Relaxed structures: I4/mcm Nb5Si3(100) on Fm-3m LiCl(100)

1 cell of Nb5Si3(100) on 4 of LiCl(100), with [001] along [001]; the film is strained by +1.3% and +0.6% in the plane and −0.4% along its normal. The learned potential PET-MAD placed the film on the substrate, for up to three pairs of terminations. DFT then relaxed up to 6 Å on each side of the interface, with the rest of the substrate held and the rest of the film rigid, and the same atoms of each slab alone.

The interface (32 Cl, 32 Li, 30 Nb and 18 Si atoms), relaxed in r2SCAN+rVV10:
112
Lattice="3.5939 3.5939 0 -7.1879 7.1879 0 0 0 48" pbc="T T F"
Cl -3.591 3.591 6.794
Cl 0.003 3.591 6.794
Cl -7.185 7.185 6.794
Cl -3.591 7.185 6.794
Li -1.794 1.8 6.97
Li 1.8 1.8 6.97
Li -5.388 5.394 6.97
Li -1.794 5.394 6.97
Li -3.585 3.6 9.335
Li 0.009 3.6 9.335
Li -7.179 7.194 9.335
Li -3.585 7.194 9.335
Cl -1.797 5.388 9.401
Cl 1.797 5.388 9.401
Cl -5.391 8.982 9.401
Cl -1.797 8.982 9.401
Cl 0 0 11.919
Li -1.797 1.797 11.919
Li 1.797 1.797 11.919
Cl -3.594 3.594 11.919
Cl 0 3.594 11.919
Li -5.391 5.391 11.919
Li -1.797 5.391 11.919
Cl -3.594 7.188 11.919
Li 0 0 14.461
Cl -1.797 1.797 14.461
Cl 1.797 1.797 14.461
Li -3.594 3.594 14.461
Li 0 3.594 14.461
Cl -5.391 5.391 14.461
Cl -1.797 5.391 14.461
Li -3.594 7.188 14.461
Cl 0 0 17.002
Li -1.797 1.797 17.002
Li 1.797 1.797 17.002
Cl -3.594 3.594 17.002
Cl 0 3.594 17.002
Li -5.391 5.391 17.002
Li -1.797 5.391 17.002
Cl -3.594 7.188 17.002
Li 0 0 19.543
Cl -1.797 1.797 19.543
Cl 1.797 1.797 19.543
Li -3.594 3.594 19.543
Li 0 3.594 19.543
Cl -5.391 5.391 19.543
Cl -1.797 5.391 19.543
Li -3.594 7.188 19.543
Li -5.394 5.395 21.98
Li -5.387 8.982 21.98
Li -1.811 1.813 22.131
Cl -3.616 3.617 22.104
Cl 0.024 3.572 22.104
Li -1.781 5.376 22.131
Cl -7.183 7.184 22.094
Cl -3.597 7.192 22.094
Cl -1.804 1.806 24.616
Cl -1.788 5.384 24.616
Cl -5.459 5.462 24.612
Cl -5.319 8.915 24.613
Li -0.136 0.139 24.722
Li -3.455 7.052 24.72
Li -3.53 3.531 24.753
Li -0.063 3.659 24.751
Nb -5.712 5.719 27.107
Nb -5.061 8.661 27.107
Si 0.369 3.231 27.69
Si -3.954 3.96 27.69
Nb -0.642 0.648 28.395
Nb -2.943 6.543 28.395
Nb -1.792 3.596 29.183
Nb 0.005 5.393 29.182
Si -5.387 7.19 29.232
Si -3.589 8.986 29.232
Nb 1.166 2.435 30.054
Nb -4.75 4.756 30.053
Si -1.51 1.516 30.828
Si -2.075 5.676 30.827
Nb -6.841 6.846 31.415
Nb -3.932 7.532 31.414
Nb -3.232 3.239 31.996
Nb -0.352 3.953 31.997
Si 1.518 2.075 32.574
Si -5.104 5.112 32.572
Nb -1.121 1.128 33.453
Nb -2.464 6.064 33.451
Si -1.793 3.597 34.214
Si 0.006 5.394 34.213
Nb -5.385 7.189 34.215
Nb -3.59 8.987 34.214
Nb 0.675 2.926 34.975
Nb -4.261 4.267 34.977
Si -0.276 0.28 35.854
Si -3.306 6.91 35.855
Nb -2.14 2.149 36.42
Nb -1.441 5.044 36.421
Nb -5.719 5.732 36.996
Nb -5.045 8.652 36.993
Si 0.285 3.314 37.602
Si -3.868 3.875 37.603
Nb -0.644 0.656 38.369
Nb -2.936 6.543 38.368
Si -5.383 7.193 39.14
Si -3.586 8.99 39.138
Nb -1.791 3.597 39.265
Nb 0.007 5.391 39.263
Nb 1.163 2.441 40.016
Nb -4.742 4.757 40.015
Si -1.399 1.406 40.781
Si -2.186 5.788 40.778
Nb -6.798 6.806 41.224
Nb -3.97 7.576 41.223

The strained slab of I4/mcm Nb5Si3(100) alone (30 Nb and 18 Si atoms), relaxed in r2SCAN+rVV10:
48
Lattice="3.5939 3.5939 0 -7.1879 7.1879 0 0 0 28" pbc="T T F"
Nb -5.735 5.746 6.98
Nb -5.031 8.634 6.98
Si 0.387 3.22 7.438
Si -3.962 3.974 7.438
Nb -0.643 0.658 8.18
Nb -2.931 6.538 8.18
Nb -1.788 3.597 8.943
Nb 0.01 5.393 8.945
Si -5.382 7.19 9.053
Si -3.586 8.988 9.052
Nb 1.165 2.439 9.836
Nb -4.743 4.753 9.835
Si -1.506 1.517 10.601
Si -2.071 5.676 10.6
Nb -6.84 6.85 11.212
Nb -3.925 7.531 11.212
Nb -3.225 3.237 11.781
Nb -0.351 3.956 11.781
Si 1.523 2.077 12.36
Si -5.1 5.114 12.358
Nb -1.117 1.129 13.238
Nb -2.46 6.065 13.236
Si -1.788 3.599 14
Si 0.01 5.395 13.999
Nb -5.38 7.191 14.001
Nb -3.586 8.988 13.999
Nb 0.679 2.928 14.761
Nb -4.257 4.268 14.763
Si -0.272 0.281 15.64
Si -3.302 6.911 15.641
Nb -2.136 2.151 16.205
Nb -1.437 5.045 16.207
Nb -5.715 5.733 16.782
Nb -5.041 8.654 16.779
Si 0.289 3.315 17.388
Si -3.864 3.877 17.389
Nb -0.64 0.657 18.155
Nb -2.932 6.545 18.154
Si -5.378 7.194 18.925
Si -3.582 8.991 18.924
Nb 0.011 5.393 19.049
Nb -1.787 3.599 19.051
Nb 1.167 2.443 19.802
Nb -4.738 4.758 19.801
Si -1.395 1.407 20.567
Si -2.182 5.789 20.564
Nb -6.794 6.807 21.01
Nb -3.966 7.577 21.008

The interface (32 Cl, 32 Li, 30 Nb and 18 Si atoms), relaxed in r2SCAN+rVV10:
112
Lattice="3.5939 3.5939 0 -7.1879 7.1879 0 0 0 48" pbc="T T F"
Cl -3.591 3.591 7.068
Cl 0.003 3.591 7.068
Cl -7.185 7.185 7.068
Cl -3.591 7.185 7.068
Li -1.794 1.8 7.244
Li 1.8 1.8 7.244
Li -5.388 5.394 7.244
Li -1.794 5.394 7.244
Li -3.585 3.6 9.609
Li 0.009 3.6 9.609
Li -7.179 7.194 9.609
Li -3.585 7.194 9.609
Cl -1.797 5.388 9.675
Cl 1.797 5.388 9.675
Cl -5.391 8.982 9.675
Cl -1.797 8.982 9.675
Cl 0 0 12.194
Li -1.797 1.797 12.194
Li 1.797 1.797 12.194
Cl -3.594 3.594 12.194
Cl 0 3.594 12.194
Li -5.391 5.391 12.194
Li -1.797 5.391 12.194
Cl -3.594 7.188 12.194
Li 0 0 14.735
Cl -1.797 1.797 14.735
Cl 1.797 1.797 14.735
Li -3.594 3.594 14.735
Li 0 3.594 14.735
Cl -5.391 5.391 14.735
Cl -1.797 5.391 14.735
Li -3.594 7.188 14.735
Cl 0 0 17.276
Li -1.797 1.797 17.276
Li 1.797 1.797 17.276
Cl -3.594 3.594 17.276
Cl 0 3.594 17.276
Li -5.391 5.391 17.276
Li -1.797 5.391 17.276
Cl -3.594 7.188 17.276
Li 0 0 19.818
Cl -1.797 1.797 19.818
Cl 1.797 1.797 19.818
Li -3.594 3.594 19.818
Li 0 3.594 19.818
Cl -5.391 5.391 19.818
Cl -1.797 5.391 19.818
Li -3.594 7.188 19.818
Cl 0.023 0.067 22.305
Li 1.795 5.307 22.276
Li -1.879 5.386 22.276
Li -5.393 5.469 22.286
Cl -3.525 7.209 22.305
Li -5.311 8.981 22.286
Cl -0.094 3.611 22.422
Cl 0.02 7.09 22.422
Cl 1.87 2.082 24.738
Cl -5.099 5.457 24.739
Li -0.26 3.358 24.898
Li -0.229 6.92 24.9
Cl -1.899 5.104 25.357
Cl 1.518 5.282 25.358
Li -6.294 7.424 25.647
Li -3.352 8.073 25.644
Nb 1.847 3.192 27.203
Nb -3.986 5.433 27.203
Nb -1.078 4.365 27.921
Nb 0.781 6.101 27.923
Si -4.645 7.892 27.851
Si -2.881 9.722 27.851
Nb 0.078 1.445 28.624
Nb -2.14 7.256 28.624
Si 1.024 4.039 29.523
Si -3.139 4.61 29.523
Nb -5.005 6.476 30.04
Nb -4.297 9.361 30.04
Nb -1.417 2.882 30.67
Nb -0.702 5.762 30.67
Si 0.455 1.019 31.199
Si -2.565 7.634 31.199
Nb 1.419 3.659 32.093
Nb -3.52 5.004 32.093
Si -1.055 4.326 32.855
Si 0.74 6.123 32.855
Nb -4.651 7.919 32.855
Nb -2.852 9.715 32.857
Nb -0.387 1.858 33.617
Nb -1.728 6.793 33.619
Si 2.256 2.806 34.496
Si -4.368 5.842 34.496
Nb -2.505 3.977 35.046
Nb 0.394 4.67 35.047
Nb -6.1 7.573 35.661
Nb -3.2 8.264 35.661
Si -0.781 2.246 36.188
Si -1.336 6.397 36.188
Nb 1.85 3.214 37.071
Nb -3.963 5.434 37.073
Nb -1.057 4.323 37.825
Nb 0.738 6.122 37.825
Si -4.651 7.918 37.874
Si -2.852 9.715 37.873
Nb 0.035 1.432 38.548
Nb -2.148 7.214 38.547
Si 0.982 4.08 39.52
Si -3.093 4.563 39.526
Nb -4.95 6.422 40.049
Nb -4.348 9.414 40.049
Nb -1.304 2.764 40.464
Nb -0.81 5.881 40.463
Si 0.538 0.935 41.074
Si -2.646 7.715 41.073

The strained slab of I4/mcm Nb5Si3(100) alone (30 Nb and 18 Si atoms), relaxed in r2SCAN+rVV10:
48
Lattice="3.5939 3.5939 0 -7.1879 7.1879 0 0 0 26.88" pbc="T T F"
Nb 1.853 3.303 6.543
Nb -3.872 5.433 6.544
Si -4.603 7.962 6.982
Si -2.806 9.758 6.984
Nb -1.01 4.367 7.224
Nb 0.787 6.163 7.221
Nb 0.125 1.437 7.844
Nb -2.143 7.298 7.845
Si 1.075 4.08 8.821
Si -3.094 4.654 8.821
Nb -4.248 9.402 9.25
Nb -4.958 6.519 9.25
Nb -1.369 2.929 9.932
Nb -0.65 5.805 9.931
Si 0.501 1.058 10.432
Si -2.521 7.675 10.433
Nb 1.466 3.688 11.36
Nb -3.486 5.046 11.36
Si -1.009 4.368 12.1
Si 0.786 6.165 12.101
Nb -4.605 7.96 12.101
Nb -2.806 9.757 12.102
Nb -0.341 1.9 12.862
Nb -1.682 6.835 12.864
Si 2.303 2.847 13.741
Si -4.321 5.883 13.742
Nb -2.459 4.018 14.291
Nb 0.441 4.712 14.292
Nb -6.053 7.614 14.907
Nb -3.154 8.306 14.907
Si -0.735 2.288 15.434
Si -1.29 6.438 15.434
Nb 1.896 3.256 16.316
Nb -3.917 5.476 16.319
Nb -1.01 4.365 17.071
Nb 0.784 6.163 17.07
Si -4.605 7.959 17.119
Si -2.806 9.756 17.119
Nb 0.081 1.474 17.794
Nb -2.102 7.256 17.792
Si 1.029 4.122 18.765
Si -3.047 4.605 18.772
Nb -4.904 6.464 19.294
Nb -4.302 9.455 19.295
Nb -1.258 2.806 19.709
Nb -0.764 5.922 19.709
Si 0.584 0.977 20.32
Si -2.599 7.756 20.319

The interface (32 Cl, 32 Li, 30 Nb and 18 Si atoms), relaxed in r2SCAN+rVV10:
112
Lattice="3.5939 3.5939 0 -7.1879 7.1879 0 0 0 48" pbc="T T F"
Cl -3.591 3.591 6.971
Cl 0.003 3.591 6.971
Cl -7.185 7.185 6.971
Cl -3.591 7.185 6.971
Li -1.794 1.8 7.147
Li 1.8 1.8 7.147
Li -5.388 5.394 7.147
Li -1.794 5.394 7.147
Li -3.585 3.6 9.512
Li 0.009 3.6 9.512
Li -7.179 7.194 9.512
Li -3.585 7.194 9.512
Cl -1.797 5.388 9.577
Cl 1.797 5.388 9.577
Cl -5.391 8.982 9.577
Cl -1.797 8.982 9.577
Cl 0 0 12.096
Li -1.797 1.797 12.096
Li 1.797 1.797 12.096
Cl -3.594 3.594 12.096
Cl 0 3.594 12.096
Li -5.391 5.391 12.096
Li -1.797 5.391 12.096
Cl -3.594 7.188 12.096
Li 0 0 14.637
Cl -1.797 1.797 14.637
Cl 1.797 1.797 14.637
Li -3.594 3.594 14.637
Li 0 3.594 14.637
Cl -5.391 5.391 14.637
Cl -1.797 5.391 14.637
Li -3.594 7.188 14.637
Cl 0 0 17.179
Li -1.797 1.797 17.179
Li 1.797 1.797 17.179
Cl -3.594 3.594 17.179
Cl 0 3.594 17.179
Li -5.391 5.391 17.179
Li -1.797 5.391 17.179
Cl -3.594 7.188 17.179
Li 0 0 19.72
Cl -1.797 1.797 19.72
Cl 1.797 1.797 19.72
Li -3.594 3.594 19.72
Li 0 3.594 19.72
Cl -5.391 5.391 19.72
Cl -1.797 5.391 19.72
Li -3.594 7.188 19.72
Cl -0.031 3.629 22.239
Li -5.371 5.374 22.232
Li -1.817 5.415 22.234
Cl -7.156 7.16 22.239
Li -5.367 8.965 22.249
Li -1.822 1.826 22.25
Cl -3.617 3.62 22.286
Cl -3.572 7.17 22.285
Li -0.087 0.09 24.716
Cl -1.827 1.834 24.683
Li 0.089 3.508 24.717
Cl -5.36 8.961 24.683
Li -3.659 7.26 24.948
Li -3.528 3.536 24.96
Cl -5.26 5.267 25.043
Cl -1.932 5.533 25.042
Si -0.171 3.783 27.402
Si -7.019 7.036 27.402
Nb -5.133 5.147 27.784
Nb -2.061 5.668 27.785
Nb -1.503 1.522 28.329
Nb 1.501 2.112 28.329
Si -3.387 3.402 28.834
Si -3.806 7.416 28.834
Nb -0.713 4.324 29.845
Nb -6.48 6.497 29.845
Si -0.002 1.817 30.506
Si 1.795 3.614 30.505
Nb -3.596 5.41 30.563
Nb -1.8 7.207 30.563
Nb -2.479 2.497 31.302
Nb -4.713 8.324 31.301
Si -1.524 5.135 32.208
Si -5.668 5.687 32.207
Nb -0.349 0.366 32.725
Nb 0.345 3.267 32.724
Nb -3.944 3.96 33.34
Nb -3.249 6.862 33.34
Si -2.083 2.094 33.891
Si -5.112 8.725 33.89
Nb -1.129 4.74 34.77
Nb -6.066 6.083 34.768
Nb -0.004 1.818 35.531
Nb 1.795 3.614 35.532
Si -3.596 5.413 35.531
Si -1.8 7.21 35.531
Nb -2.927 2.945 36.292
Nb -4.269 7.88 36.294
Si -0.279 3.888 37.185
Si -6.916 6.931 37.184
Nb -5.044 5.062 37.703
Nb -2.147 5.76 37.702
Nb -1.44 1.466 38.381
Nb 1.442 2.175 38.382
Si -3.315 3.335 38.825
Si -3.873 7.487 38.826
Nb -0.659 4.28 39.767
Nb -6.522 6.548 39.766
Nb -3.599 5.413 40.439
Nb -1.795 7.209 40.442
Si 0.002 1.82 40.67
Si 1.799 3.619 40.666
Nb -2.549 2.574 41.082
Nb -4.638 8.259 41.081

The strained slab of I4/mcm Nb5Si3(100) alone (30 Nb and 18 Si atoms), relaxed in r2SCAN+rVV10:
48
Lattice="3.5939 3.5939 0 -7.1879 7.1879 0 0 0 26.88" pbc="T T F"
Si -0.2 3.824 6.502
Si -6.987 7.017 6.502
Nb -5.146 5.175 7.18
Nb -2.042 5.665 7.179
Nb -1.477 1.507 7.525
Nb 1.477 2.147 7.525
Si -3.354 3.384 8.127
Si -3.833 7.457 8.127
Nb -0.71 4.333 9.05
Nb -6.478 6.508 9.05
Si 0 1.826 9.725
Si 1.797 3.623 9.725
Nb -3.594 5.42 9.824
Nb -1.797 7.217 9.825
Nb -2.462 2.492 10.556
Nb -4.725 8.349 10.556
Si -1.513 5.136 11.445
Si -5.675 5.705 11.444
Nb -0.347 0.376 11.97
Nb 0.348 3.276 11.969
Nb -3.942 3.969 12.585
Nb -3.247 6.872 12.584
Si -2.081 2.104 13.136
Si -5.11 8.735 13.134
Nb -1.127 4.75 14.014
Nb -6.063 6.093 14.012
Nb -0.002 1.827 14.775
Nb 1.798 3.624 14.777
Si -3.593 5.422 14.775
Si -1.798 7.22 14.776
Nb -2.925 2.955 15.537
Nb -4.266 7.889 15.539
Si -0.277 3.897 16.43
Si -6.913 6.941 16.429
Nb -5.041 5.072 16.948
Nb -2.145 5.77 16.946
Nb -1.437 1.476 17.626
Nb 1.444 2.185 17.626
Si -3.312 3.345 18.07
Si -3.871 7.497 18.071
Nb -0.657 4.29 19.012
Nb -6.52 6.558 19.011
Nb -3.597 5.423 19.684
Nb -1.793 7.219 19.687
Si 0.004 1.829 19.915
Si 1.801 3.629 19.911
Nb -2.546 2.583 20.326
Nb -4.636 8.269 20.325
